Relaxed surfaces of MgFeH3 (Pm-3m)

Miller indices refer to the conventional cell with roughly a = 3.3 Å. A slab's termination, or an adsorbate's site, needn't be the most stable one. Unless it was free, the lattice is the bulk crystal's, which may come from another functional.

A (221) slab (10 Fe, 30 H and 10 Mg atoms, net moment 11.1 μB), relaxed in r2SCAN with the first 17 atoms held:
50
Lattice="4.6468 0 0 2.3234 6.9702 0 0 0 25.2726" pbc="T T F"
H 2.323 4.647 10.993
Mg 4.647 4.647 10.993
H 1.162 2.711 11.541
H 3.485 2.711 11.541
Fe 2.323 6.196 11.541
Mg 2.323 0.774 12.089
H 4.647 0.774 12.089
Fe 4.647 2.323 12.636
H 3.485 5.809 12.636
H 5.809 5.809 12.636
Mg 2.323 3.872 13.184
H 4.647 3.872 13.184
H 1.162 1.936 13.732
H 3.485 1.936 13.732
Fe 4.647 5.421 13.732
Mg 0 0 14.279
H 2.323 0 14.279
H 4.647 2.828 6.709
Fe 4.647 1.354 7.519
Mg 2.323 2.376 7.898
H 1.178 0.199 7.987
H 3.469 0.199 7.987
Fe 4.647 3.624 8.18
H 4.647 5.353 8.582
Mg 2.323 5.551 8.768
Fe 4.647 6.922 9.206
H 3.49 3.603 9.413
H 5.804 3.603 9.413
H 2.323 1.489 9.949
Mg 4.647 1.534 10.071
H 3.49 6.533 10.373
H 5.803 6.533 10.373
Fe 2.323 3.093 10.456
Fe 2.323 1.552 14.798
H 3.471 5.133 14.898
H 5.823 5.133 14.898
H 2.323 3.157 15.32
Mg 4.647 3.175 15.475
H 1.169 0.94 15.8
H 3.478 0.94 15.8
Fe 2.323 4.661 15.969
Mg 4.647 6.171 16.641
H 2.323 6.134 16.769
Fe 4.647 0.824 16.897
H 3.422 4.255 17.023
H 5.871 4.255 17.023
Mg 2.323 2.206 17.336
H 4.647 2.294 17.382
H 1.093 0.562 17.999
H 3.554 0.562 17.999

A (221) slab (10 Fe, 30 H and 10 Mg atoms, net moment 12.7 μB), relaxed in r2SCAN with the first 20 atoms held:
50
Lattice="4.6468 0 0 2.3234 6.9702 0 0 0 24.725" pbc="T T F"
Fe 2.323 0 10.446
H 1.162 3.485 10.446
H 3.485 3.485 10.446
H 2.323 1.549 10.993
Mg 4.647 1.549 10.993
Fe 2.323 3.098 11.541
H 3.485 6.583 11.541
H 5.809 6.583 11.541
H 2.323 4.647 12.089
Mg 4.647 4.647 12.089
H 1.162 2.711 12.636
H 3.485 2.711 12.636
Fe 2.323 6.196 12.636
Mg 2.323 0.774 13.184
H 4.647 0.774 13.184
Fe 4.647 2.323 13.732
H 3.485 5.809 13.732
H 5.809 5.809 13.732
Mg 2.323 3.872 14.279
H 4.647 3.872 14.279
H 2.323 6.635 7.205
H 1.083 1.39 7.294
H 3.564 1.39 7.294
H 3.536 3.89 7.309
H 5.758 3.89 7.309
Fe 2.323 5.009 7.592
Mg 4.647 6.726 7.644
Fe 4.647 0.877 8.303
Fe 4.647 4.224 8.539
Mg 2.323 2.5 8.663
H 4.647 2.347 8.898
H 1.141 0.53 9.401
H 3.506 0.53 9.401
H 4.647 5.384 9.894
Mg 2.323 5.466 10.059
Fe 4.647 5.433 14.798
H 1.193 2.029 14.893
H 3.454 2.029 14.893
H 2.323 0.082 15.245
Mg 4.647 0.063 15.443
H 3.414 5.102 15.826
H 5.88 5.102 15.826
Fe 2.323 1.537 15.982
Mg 4.647 2.975 16.493
H 2.323 2.931 16.924
H 1.202 1.051 16.986
H 3.445 1.051 16.986
Fe 2.323 4.617 17.007
Mg 4.647 6.206 17.392
H 2.323 5.917 17.961

A (110) slab (5 Fe, 15 H and 5 Mg atoms, net moment 5.2 μB), relaxed in r2SCAN with the first 10 atoms held:
25
Lattice="3.2858 0 0 0 4.6468 0 0 0 24.7753" pbc="T T F"
H 1.643 1.162 10.645
H 1.643 3.485 10.645
Mg 0 0 11.807
H 0 2.323 11.807
Fe 1.643 2.323 11.807
H 1.643 1.162 12.969
H 1.643 3.485 12.969
H 0 0 14.13
Fe 1.643 0 14.13
Mg 0 2.323 14.13
H 0 2.323 6.469
Fe 1.643 2.323 7.071
Mg 0 0 7.248
H 1.643 1.213 8.355
H 1.643 3.434 8.355
H 0 0 9.531
Fe 1.643 0 9.476
Mg 0 2.323 9.501
H 1.643 1.156 15.262
H 1.643 3.491 15.262
Fe 1.643 2.323 16.362
H 0 2.323 16.468
Mg 0 0 16.702
H 1.643 1.229 17.5
H 1.643 3.418 17.5

A (211) slab (16 Fe, 48 H and 16 Mg atoms, net moment 20 μB), relaxed in r2SCAN with the first 26 atoms held:
80
Lattice="7.3472 0 0 1.4694 7.1988 0 0 0 25.0513" pbc="T T F"
H 0 0 11.184
Fe 3.674 0 11.184
Mg 5.878 1.8 11.184
Fe 0.735 3.599 11.184
H 4.408 3.599 11.184
Mg 2.939 5.399 11.184
H 2.204 0.3 11.855
H 0.735 2.1 11.855
H 6.613 3.899 11.855
H 5.143 5.699 11.855
Fe 0.735 0.6 12.526
H 4.408 0.6 12.526
Mg 2.939 2.4 12.526
H 1.469 4.199 12.526
Fe 5.143 4.199 12.526
Mg 7.347 5.999 12.526
H 6.613 0.9 13.196
H 5.143 2.7 13.196
H 3.674 4.499 13.196
H 2.204 6.299 13.196
H 1.469 1.2 13.867
Fe 5.143 1.2 13.867
Mg 7.347 2.999 13.867
Fe 2.204 4.799 13.867
H 5.878 4.799 13.867
Mg 4.408 6.599 13.867
H 2.628 5.439 7.277
H 6.412 3.506 7.394
Mg 0.168 0.169 7.474
H 4.919 5.572 7.603
H 2.265 0.225 7.79
H 0.694 2.146 7.799
Fe 4.704 3.749 7.807
H 3.102 2.553 8.328
Mg 4.378 0.638 8.454
Fe 6.651 2.389 8.534
Mg 1.465 4.155 8.531
Fe 3.625 5.989 8.463
H 7.43 5.969 8.498
H 5.248 2.673 9.316
H 3.688 4.601 9.314
H 6.783 1.024 9.404
H 2.348 6.436 9.369
H 7.324 3.241 9.745
H 4.541 6.551 9.721
Fe 3.664 2.998 9.806
Fe 8.095 6.601 9.82
Mg 1.542 1.261 9.855
Mg 5.968 4.893 9.861
H 3.642 1.461 10.437
H 6.643 6.957 10.526
H 2.214 3.299 10.558
H 8.167 5.15 10.595
H 2.202 3.285 14.496
H 8.066 5.067 14.544
H 6.558 6.859 14.511
H 3.73 1.631 14.65
Mg 8.806 7.179 15.019
H 5.963 1.847 15.108
Fe 2.192 1.84 15.25
H 2.994 5.347 15.207
Fe 6.608 5.353 15.286
Mg 4.443 3.613 15.604
H 2.136 0.23 15.65
H 0.68 2.152 15.814
H 5.066 5.692 15.916
H 6.6 3.833 16.038
Mg 4.333 0.508 16.441
Mg 1.482 4.331 16.422
Fe 3.598 6.048 16.516
H 2.801 2.397 16.632
Fe 6.55 2.112 16.718
H 7.195 5.823 16.813
H 4.983 2.353 17.15
H 3.671 4.662 17.238
H 2.21 6.065 17.383
Fe 8.144 7.066 17.5
Mg 1.569 1.072 17.589
H 4.363 6.772 17.775
H 7.062 1.376 18.235

A (111) slab (12 Fe, 36 H and 12 Mg atoms, net moment 14.5 μB), relaxed in r2SCAN with the first 20 atoms held:
60
Lattice="4.6468 0 0 0 8.0485 0 0 0 24.7538" pbc="T T F"
Fe 0 2.683 10.954
Fe 2.323 6.707 10.954
H 0 1.341 11.903
Mg 2.323 1.341 11.903
H 1.162 3.354 11.903
H 3.485 3.354 11.903
Mg 0 5.366 11.903
H 2.323 5.366 11.903
H 1.162 7.378 11.903
H 3.485 7.378 11.903
Fe 0 0 12.851
Fe 2.323 4.024 12.851
H 1.162 0.671 13.8
H 3.485 0.671 13.8
Mg 0 2.683 13.8
H 2.323 2.683 13.8
H 1.162 4.695 13.8
H 3.485 4.695 13.8
H 0 6.707 13.8
Mg 2.323 6.707 13.8
H 0.563 6.649 6.209
H 0.809 3.957 6.468
Fe 0.096 5.358 7.199
Fe 2.283 4.137 7.288
Fe 0.052 7.779 7.315
H 3.308 0.511 7.913
H 2.614 2.556 7.915
H 1.056 0.959 7.972
Mg 0.034 2.719 8.229
H 3.583 4.658 8.199
Mg 2.365 6.692 8.203
Fe 2.335 1.336 8.968
H 3.564 1.916 9.944
H 2.289 0.043 10.041
H 1.235 2.035 10.029
Mg 2.296 4.079 10.048
Mg 0.012 7.969 10.002
H 4.634 3.987 10.078
H 1.22 6.046 10.068
H 3.454 6.083 10.084
Fe 2.323 1.343 14.766
Fe 4.646 5.365 14.764
H 3.64 1.846 15.695
H 1.231 2.23 15.7
H 4.425 3.977 15.698
H 1.307 5.882 15.702
H 3.545 6.244 15.698
H 2.11 7.999 15.69
Mg 2.322 4.032 15.772
Mg 0 8.044 15.774
Fe 4.646 2.685 16.667
Fe 2.324 6.712 16.674
Mg 2.323 1.339 17.386
Mg 0 5.375 17.388
H 0.207 1.432 17.602
H 3.45 3.131 17.597
H 0.982 3.496 17.6
H 2.532 5.451 17.605
H 1.128 7.166 17.604
H 3.315 7.523 17.601

A (111) slab (24 Fe, 72 H and 24 Mg atoms, net moment 32 μB), relaxed in r2SCAN:
120
Lattice="8.0485 0 0 0 9.2936 0 0 0 25.7023" pbc="T T F"
H 1.373 8.151 7.216
H 1.543 5.745 7.295
Fe 0.108 4.944 7.565
Fe 0.004 9.017 7.578
H 6.5 0.421 7.776
H 0.898 1.196 7.837
H 0.487 3.274 7.832
H 6.486 4.645 7.762
H 4.78 8.166 8.049
H 4.519 1.037 8.088
H 2.642 2.46 8.066
H 4.781 3.411 8.133
H 4.572 5.632 8.061
Mg 2.746 0.019 8.223
Mg 2.799 4.52 8.221
Mg 6.413 6.945 8.169
Mg 6.733 2.383 8.256
H 2.863 7.147 8.281
Fe 1.192 6.999 8.535
Fe 1.323 2.341 8.94
Fe 5.357 0.02 8.952
Fe 5.355 4.609 8.976
H 5.858 1.239 9.936
H 2.111 1.279 9.942
H 0.005 2.154 9.935
Mg 4.014 2.3 9.868
H 2.075 5.83 9.936
H 5.831 5.865 9.937
Mg 3.942 6.96 9.924
H 1.826 3.522 9.986
H 6.214 3.647 9.985
H 4.073 4.469 9.998
H 0.041 6.855 9.958
H 1.83 8.238 9.97
H 6.129 8.285 9.978
H 4.055 9.115 9.956
Mg 8.032 0.013 10.151
Mg 0.001 4.679 10.152
Fe 2.648 0.006 10.909
Fe 6.689 2.334 10.918
Fe 2.656 4.655 10.905
Fe 6.703 6.976 10.889
H 3.537 1.069 11.813
H 3.528 5.715 11.83
H 5.342 7.169 11.835
H 3.187 8.031 11.823
H 1.337 0.218 11.924
H 7.183 1.073 11.896
Mg 1.327 2.33 11.866
H 5.336 2.539 11.861
H 3.15 3.397 11.853
H 7.536 3.402 11.89
Mg 5.345 4.65 11.875
H 1.33 4.871 11.897
H 7.2 5.725 11.897
Mg 1.334 6.988 11.868
H 7.529 8.04 11.89
Mg 5.337 9.289 11.869
Fe 8.025 0.008 12.844
Fe 3.991 2.326 12.776
Fe 8.043 4.653 12.847
Fe 4.009 6.972 12.78
H 4.833 1.255 13.727
H 2.656 2.108 13.726
Mg 6.689 2.329 13.748
H 4.498 3.578 13.733
H 4.851 5.906 13.728
H 2.649 6.762 13.699
H 4.505 8.233 13.734
H 0.457 1.265 13.793
H 0.835 3.582 13.771
H 6.698 4.44 13.763
Mg 2.659 4.65 13.757
H 0.448 5.91 13.81
Mg 6.696 6.984 13.754
H 0.798 8.242 13.8
H 6.692 9.104 13.789
Mg 2.651 9.285 13.755
Fe 5.331 0.003 14.734
Fe 1.329 2.324 14.719
Fe 5.344 4.645 14.705
Fe 1.337 6.974 14.714
Mg 3.984 2.301 15.472
Mg 4.002 6.966 15.473
H 7.961 2.51 15.625
H 5.82 3.333 15.639
H 2.159 3.458 15.638
H 5.905 7.988 15.645
Mg 0.043 0.02 15.7
H 3.944 0.125 15.665
H 1.911 1.15 15.688
H 6.202 1.114 15.686
H 3.981 4.825 15.689
H 1.875 5.7 15.682
H 6.176 5.741 15.687
H 7.979 7.159 15.667
H 2.155 8.035 15.653
Mg 8.02 4.679 15.755
Fe 6.678 2.371 16.647
Fe 2.662 4.639 16.684
Fe 6.677 6.96 16.671
Fe 2.794 9.274 17.089
H 1.122 9.126 17.343
Mg 1.187 2.46 17.403
Mg 5.301 4.597 17.368
Mg 1.239 6.961 17.4
Mg 5.62 0.034 17.454
H 7.253 3.569 17.49
H 7.515 5.942 17.536
H 7.461 1.347 17.562
H 1.343 4.519 17.557
H 7.254 8.107 17.574
H 3.498 3.705 17.791
H 3.087 5.783 17.786
H 5.533 6.559 17.847
H 5.547 2.334 17.862
Fe 3.981 7.256 18.045
Fe 3.877 2.036 18.058
H 2.442 1.235 18.329
H 2.612 8.122 18.408

A (310) slab (20 Fe, 60 H and 20 Mg atoms, net moment 26.4 μB), relaxed in r2SCAN with the first 34 atoms held:
100
Lattice="6.5716 0 0 0 10.3906 0 0 0 24.7106" pbc="T T F"
H 1.643 4.676 10.797
H 4.929 4.676 10.797
H 1.643 9.871 10.797
H 4.929 9.871 10.797
H 0 3.117 11.316
Fe 1.643 3.117 11.316
H 3.286 3.117 11.316
Fe 4.929 3.117 11.316
Mg 0 8.312 11.316
Mg 3.286 8.312 11.316
H 1.643 1.559 11.836
H 4.929 1.559 11.836
H 1.643 6.754 11.836
H 4.929 6.754 11.836
H 0 0 12.355
Fe 1.643 0 12.355
H 3.286 0 12.355
Fe 4.929 0 12.355
Mg 0 5.195 12.355
Mg 3.286 5.195 12.355
H 1.643 3.637 12.875
H 4.929 3.637 12.875
H 1.643 8.832 12.875
H 4.929 8.832 12.875
Mg 0 2.078 13.394
Mg 3.286 2.078 13.394
H 0 7.273 13.394
Fe 1.643 7.273 13.394
H 3.286 7.273 13.394
Fe 4.929 7.273 13.394
H 1.643 0.52 13.914
H 4.929 0.52 13.914
H 1.643 5.715 13.914
H 4.929 5.715 13.914
Mg 3.288 0.178 7.397
Mg 6.57 0.198 7.39
H 1.646 8.603 7.635
H 4.927 8.613 7.639
H 3.285 2.173 7.763
H 1.653 3.652 7.843
H 0.002 2.17 7.861
H 4.919 3.659 7.85
Fe 1.661 2.112 8.262
Fe 4.911 2.114 8.262
Mg 0.001 7.37 8.483
Mg 3.286 7.367 8.483
H 1.637 5.905 8.597
H 4.934 5.91 8.599
H 1.687 0.603 8.89
H 4.887 0.603 8.885
Mg 0.001 4.063 9.128
Mg 3.286 4.06 9.147
Fe 1.643 9.327 9.129
Fe 4.93 9.328 9.135
H 0 9.441 9.335
H 3.286 9.402 9.354
H 1.464 2.501 9.82
H 5.106 2.504 9.821
H 1.639 7.854 9.93
H 4.933 7.854 9.933
Fe 1.641 6.229 10.211
Fe 4.931 6.231 10.213
Mg 0 1.062 10.346
Mg 3.287 1.103 10.339
H 0.001 6.25 10.424
H 3.286 6.252 10.408
H 6.551 4.06 14.322
Fe 4.919 4.149 14.431
Fe 1.632 4.156 14.436
H 3.286 4.237 14.493
Mg 0.02 9.433 14.567
Mg 3.28 9.418 14.619
H 4.813 2.546 14.731
H 1.776 2.547 14.771
H 1.535 7.854 14.938
H 5.062 7.892 14.907
Mg 6.555 6.12 15.281
H 0.005 1.08 15.429
Fe 1.65 1.084 15.427
Fe 4.92 1.103 15.439
Mg 3.407 6.237 15.427
H 3.28 0.906 15.678
H 1.338 4.53 15.985
H 4.983 4.57 15.959
H 1.57 9.919 16.049
H 5.052 9.928 16.084
Mg 6.558 2.998 16.431
H 3.314 8.243 16.417
Mg 3.261 2.951 16.462
Fe 5.012 8.234 16.563
Fe 1.566 8.036 16.688
H 1.592 1.711 16.907
H 4.956 1.793 16.928
Fe 1.705 5.37 17.415
H 6.498 8.525 17.383
H 4.784 6.962 17.607
H 2.912 4.232 17.824
Fe 6.479 6.82 17.815
H 0.105 5.001 17.916
H 1.622 6.996 18.151
